Relaxed point defects in In3GaAs4 (P-43m)

Each is one defect in a periodic cell, named by the atoms that it adds and removes. Nearby atoms may have rearranged, and its site needn't be the most stable one. Unless it was free, the lattice is the bulk crystal's, which may come from another functional.

One interstitial Ni atom (As24Ga6In18Ni, charge +4, atomic moments summing to 2.8 μB), relaxed in r2SCAN+rVV10:
49
Lattice="-5.9729 -5.9729 5.9729 -5.9729 5.9729 5.9729 -5.9729 0 -11.9458" pbc="T T T"
As -7.392 -1.394 -10.493
As -7.47 1.383 -7.357
In -8.951 -3.035 -6.091
Ga -11.938 0.007 -5.973
Ga -5.952 0.001 -5.996
In -8.994 2.999 -5.974
As -10.455 -4.484 -4.46
As -7.469 -1.513 -4.477
As -10.532 1.443 -4.549
As -4.578 1.378 -4.494
In -12.086 -3.022 -2.956
Ni -8.963 -2.989 -2.979
In -8.955 0.095 -3
In -11.948 2.986 -3.007
In -5.971 2.983 -2.965
In -2.952 -0.006 -2.944
As -10.466 -1.517 -1.486
As -13.345 1.39 -1.479
As -16.489 -1.379 -1.411
As -4.534 -1.418 -1.407
As -7.395 1.439 -1.422
As -10.536 4.509 -1.411
Ga -11.953 0.02 0.013
Ga -5.984 0.005 -0.001
Ga -0.037 0.014 -0.013
In -8.916 3.004 0.002
In -8.976 -3.037 0.11
As -13.342 -1.463 1.399
As -7.392 -1.436 1.425
As -10.45 1.401 1.387
As -4.568 1.447 1.43
As -7.396 4.599 1.41
In -5.97 -2.996 2.984
In -14.927 -0.12 2.981
In -8.92 -0.002 2.997
In -3.031 -0.009 2.964
In -11.801 2.966 2.96
In -5.974 3.024 2.986
As -10.522 -1.397 4.516
As -4.555 -1.428 4.548
As -7.377 1.441 4.541
As -13.43 1.493 4.459
As -7.403 -4.497 4.567
In -9.004 -2.972 5.976
Ga -11.901 0.017 5.979
In -8.91 3 5.963
As -7.405 -1.426 7.386
As -10.507 1.475 7.379
In -8.986 -0.008 8.918

One interstitial Ni atom (As24Ga6In18Ni, charge +1, atomic moments summing to 0.8 μB), relaxed in r2SCAN+rVV10:
49
Lattice="-5.9729 -5.9729 5.9729 -5.9729 5.9729 5.9729 -5.9729 0 -11.9458" pbc="T T T"
As -7.388 1.408 -7.416
In -8.924 -2.847 -5.987
Ga -11.948 -0.006 -5.953
In -8.972 2.946 -6.005
Ga -5.971 0.035 -5.941
As -10.479 -4.593 -4.597
As -13.328 -1.483 -4.534
As -7.358 -1.407 -4.499
As -10.496 1.41 -4.529
As -4.538 1.462 -4.525
As -13.371 4.517 -4.531
In -11.892 -3.015 -2.957
In -8.932 0.013 -2.967
In -2.997 -0.007 -2.984
In -11.887 3.004 -2.995
As -10.479 -1.43 -1.424
As -4.533 -1.44 -1.424
As -13.385 1.417 -1.443
As -7.395 1.438 -1.406
As -10.524 4.536 -1.375
In -8.938 -2.969 0.037
Ga -11.868 -0.007 0.047
Ga -5.952 -0.008 0.007
In -8.931 2.988 0.03
Ni -14.37 0.565 0.592
As -13.361 -1.483 1.412
As -4.533 1.424 1.432
As -7.365 -1.438 1.456
As -10.472 1.426 1.464
As -7.394 4.547 1.452
In -5.959 -3.023 3.001
In -8.911 -0.013 3.007
In -2.979 -0.011 2.97
In -11.925 2.964 3.001
In -5.973 2.963 2.983
In -11.884 -2.984 3.078
In -14.858 -0.051 3.132
As -7.41 -4.559 4.541
As -4.558 -1.412 4.526
As -4.538 4.515 4.527
As -10.479 -1.399 4.583
As -13.334 1.446 4.603
As -7.386 1.428 4.563
Ga -5.992 5.931 5.94
In -8.945 -3.006 5.983
Ga -11.919 0.005 6.026
In -8.953 2.977 5.972
As -10.476 1.424 7.428
In -8.944 -0.057 8.938
